Relaxed structures: P-3m1 Ta2C(0001) on F-43m CdTe(110)

11 cells of Ta2C(0001) on 3 of CdTe(110), with [5-4-10] along [1-1-2]; the film is strained by +2.5% and −3.9% in the plane and +0.7% along its normal. The learned potential PET-MAD placed the film on the substrate, for up to three pairs of terminations. DFT then relaxed up to 6 Å on each side of the interface, with the rest of the substrate held and the rest of the film rigid, and the same atoms of each slab alone.

The interface (33 C, 30 Cd, 66 Ta and 30 Te atoms), relaxed in r2SCAN+rVV10:
159
Lattice="4.6152 6.5269 0 -9.2304 6.5269 0 0 0 50.4" pbc="T T F"
Te -4.618 5.041 7.231
Te -0.002 5.041 7.231
Te -4.618 11.568 7.231
Cd -2.311 3.733 8.037
Cd 2.304 3.733 8.037
Cd -2.311 10.26 8.037
Cd -4.616 6.459 9.651
Cd -0.001 6.459 9.651
Cd -4.616 12.986 9.651
Te -6.926 8.105 9.779
Te -2.31 8.105 9.779
Te 2.305 8.106 9.779
Cd -2.308 3.264 12.041
Cd 2.308 3.264 12.041
Te -4.615 4.895 12.041
Te 0 4.895 12.041
Cd -2.308 9.79 12.041
Te -4.615 11.422 12.041
Cd 0 0 14.349
Te -2.308 1.632 14.349
Cd -4.615 6.527 14.349
Cd 0 6.527 14.349
Te -6.923 8.159 14.349
Te -2.308 8.159 14.349
Cd -2.308 3.264 16.656
Cd 2.308 3.264 16.656
Te -4.615 4.895 16.656
Te 0 4.895 16.656
Cd -2.308 9.79 16.656
Te -4.615 11.422 16.656
Cd 0 0 18.964
Te -2.308 1.632 18.964
Cd -4.615 6.527 18.964
Cd 0 6.527 18.964
Te -6.923 8.159 18.964
Te -2.308 8.159 18.964
Cd -2.308 3.264 21.272
Cd 2.308 3.263 21.272
Te -4.615 4.895 21.272
Te 0 4.895 21.272
Cd -2.308 9.79 21.272
Te -4.615 11.422 21.272
Cd 0 0 23.579
Te -2.308 1.632 23.579
Cd -4.615 6.527 23.579
Cd 0 6.527 23.579
Te -6.923 8.159 23.579
Te -2.308 8.159 23.579
Cd 2.346 3.567 25.594
Te -0.1 4.909 25.787
Te -4.412 11.377 25.772
Te -4.663 4.776 25.923
Cd -2.332 3.181 25.983
Cd -2.252 9.508 26.117
Cd -5.642 5.736 28.396
Cd -0.121 5.896 28.385
Te -2.881 7.642 28.421
Cd -4.123 12.321 28.399
Te -1.999 1.661 28.464
Te 2.372 3.606 28.564
Ta -1.301 3.293 30.727
Ta 1.235 5.025 30.747
Ta -1.715 6.218 30.713
Ta -4.613 7.425 30.706
Ta 0.833 8.014 30.688
Ta -7.572 8.576 30.723
Ta -2.099 9.243 30.695
Ta -5.035 10.406 30.699
Ta -4.209 4.426 30.75
Ta -7.151 5.647 30.769
Ta 3.764 6.841 30.759
C -1.006 7.832 31.927
C -3.906 9.012 31.947
C -0.162 1.904 31.966
C -3.07 3.068 31.964
C 2.379 3.653 31.97
C -5.996 4.276 31.982
C -0.558 4.864 31.982
C -3.52 6.052 31.967
C 1.951 6.64 31.956
C -6.421 7.239 31.974
C -4.355 11.984 31.998
Ta -1.961 1.7 33.225
Ta 0.558 3.481 33.221
Ta -2.372 4.676 33.215
Ta 3.076 5.263 33.226
Ta -5.299 5.86 33.224
Ta 0.14 6.464 33.199
Ta -8.245 7.048 33.228
Ta -2.789 7.644 33.213
Ta -5.716 8.825 33.204
Ta -0.271 9.411 33.206
Ta -3.204 10.601 33.212
Ta -1.192 3.333 35.659
Ta -4.128 4.52 35.659
Ta 1.326 5.113 35.659
Ta -7.065 5.707 35.659
Ta -1.611 6.3 35.659
Ta 3.843 6.893 35.659
Ta -4.548 7.487 35.659
Ta 0.906 8.08 35.659
Ta -7.485 8.673 35.659
Ta -2.031 9.267 35.659
Ta -4.968 10.454 35.659
C -0.071 1.951 36.924
C -3.008 3.138 36.924
C 2.446 3.731 36.924
C -5.945 4.324 36.924
C -0.491 4.918 36.924
C -3.428 6.104 36.924
C 2.027 6.698 36.924
C -6.365 7.291 36.924
C -0.91 7.884 36.924
C -3.847 9.071 36.924
C -4.267 12.038 36.924
Ta -1.889 1.755 38.19
Ta 0.628 3.535 38.19
Ta -2.309 4.722 38.19
Ta 3.145 5.315 38.19
Ta -5.246 5.909 38.19
Ta 0.208 6.502 38.19
Ta -8.183 7.095 38.19
Ta -2.729 7.689 38.19
Ta -5.666 8.875 38.19
Ta -0.211 9.469 38.19
Ta -3.148 10.656 38.19
Ta -1.151 3.38 40.607
Ta -4.088 4.567 40.607
Ta 1.366 5.16 40.607
Ta -7.025 5.754 40.607
Ta -1.571 6.347 40.607
Ta 3.883 6.94 40.607
Ta -4.508 7.534 40.607
Ta 0.947 8.127 40.607
Ta -7.445 8.72 40.607
Ta -1.991 9.314 40.607
Ta -4.927 10.5 40.607
C -0.027 1.999 41.871
C -2.964 3.186 41.871
C 2.49 3.779 41.871
C -5.901 4.372 41.871
C -0.447 4.966 41.871
C -3.383 6.153 41.871
C 2.071 6.746 41.871
C -6.32 7.339 41.871
C -0.866 7.933 41.871
C -3.803 9.119 41.871
C -4.223 12.086 41.871
Ta -1.849 1.801 43.149
Ta 0.668 3.581 43.149
Ta -2.269 4.768 43.149
Ta 3.186 5.361 43.149
Ta -5.206 5.955 43.149
Ta 0.249 6.548 43.149
Ta -8.143 7.141 43.149
Ta -2.688 7.735 43.149
Ta -5.625 8.921 43.149
Ta -0.171 9.515 43.149
Ta -3.108 10.701 43.149

The strained slab of P-3m1 Ta2C(0001) alone (33 C and 66 Ta atoms), relaxed in r2SCAN+rVV10:
99
Lattice="4.6152 6.5269 0 -9.2304 6.5269 0 0 0 25.6" pbc="T T F"
Ta -1.312 3.23 6.616
Ta -4.248 4.417 6.615
Ta 1.206 5.01 6.616
Ta -7.186 5.604 6.616
Ta -1.731 6.197 6.615
Ta 3.723 6.791 6.615
Ta -4.668 7.384 6.616
Ta 0.786 7.977 6.615
Ta -7.605 8.57 6.616
Ta -2.151 9.164 6.616
Ta -5.088 10.351 6.616
C -0.192 1.852 7.842
C -3.129 3.038 7.842
C 2.325 3.632 7.842
C -0.612 4.818 7.842
C -3.549 6.005 7.842
C 1.906 6.599 7.842
C -6.486 7.192 7.842
C -1.031 7.785 7.842
C -3.968 8.972 7.842
C -1.451 10.752 7.842
C -4.388 11.939 7.842
Ta -2.003 1.665 9.088
Ta 0.514 3.445 9.088
Ta -2.423 4.631 9.088
Ta 3.032 5.225 9.088
Ta -5.36 5.818 9.088
Ta 0.095 6.411 9.088
Ta -8.297 7.005 9.088
Ta -2.842 7.598 9.088
Ta -5.779 8.785 9.088
Ta -0.325 9.378 9.088
Ta -3.262 10.565 9.088
Ta -1.231 3.309 11.535
Ta -4.168 4.496 11.535
Ta 1.287 5.089 11.535
Ta -7.105 5.683 11.535
Ta -1.65 6.276 11.535
Ta 3.804 6.869 11.535
Ta -4.587 7.463 11.535
Ta 0.867 8.056 11.535
Ta -7.524 8.649 11.535
Ta -2.07 9.243 11.535
Ta -5.007 10.429 11.535
C -0.11 1.927 12.8
C -3.047 3.114 12.8
C 2.407 3.707 12.8
C -5.984 4.3 12.8
C -0.53 4.894 12.8
C -3.467 6.08 12.8
C 1.988 6.674 12.8
C -6.404 7.267 12.8
C -0.949 7.86 12.8
C -3.886 9.047 12.8
C -4.306 12.014 12.8
Ta -1.929 1.731 14.065
Ta 0.589 3.511 14.065
Ta -2.348 4.698 14.065
Ta 3.106 5.291 14.065
Ta -5.285 5.885 14.065
Ta 0.169 6.478 14.065
Ta -8.222 7.071 14.065
Ta -2.768 7.665 14.065
Ta -5.705 8.851 14.065
Ta -0.25 9.445 14.065
Ta -3.187 10.631 14.065
Ta -1.19 3.356 16.483
Ta -4.128 4.543 16.483
Ta 1.327 5.136 16.483
Ta -7.064 5.729 16.483
Ta -1.61 6.323 16.483
Ta 3.844 6.916 16.483
Ta -4.547 7.51 16.483
Ta 0.907 8.103 16.483
Ta -7.484 8.696 16.483
Ta -2.03 9.29 16.483
Ta -4.967 10.476 16.483
C -0.066 1.975 17.747
C -3.003 3.162 17.747
C 2.451 3.755 17.747
C -5.94 4.348 17.747
C -0.486 4.942 17.747
C -3.423 6.128 17.747
C 2.032 6.722 17.747
C -6.36 7.315 17.747
C -0.905 7.909 17.747
C -3.842 9.095 17.747
C -4.262 12.062 17.747
Ta -1.888 1.777 19.025
Ta 0.629 3.557 19.025
Ta -2.308 4.744 19.025
Ta 3.146 5.337 19.025
Ta -5.245 5.93 19.025
Ta 0.21 6.524 19.025
Ta -8.182 7.117 19.025
Ta -2.727 7.711 19.025
Ta -5.664 8.897 19.025
Ta -0.21 9.491 19.025
Ta -3.147 10.677 19.025
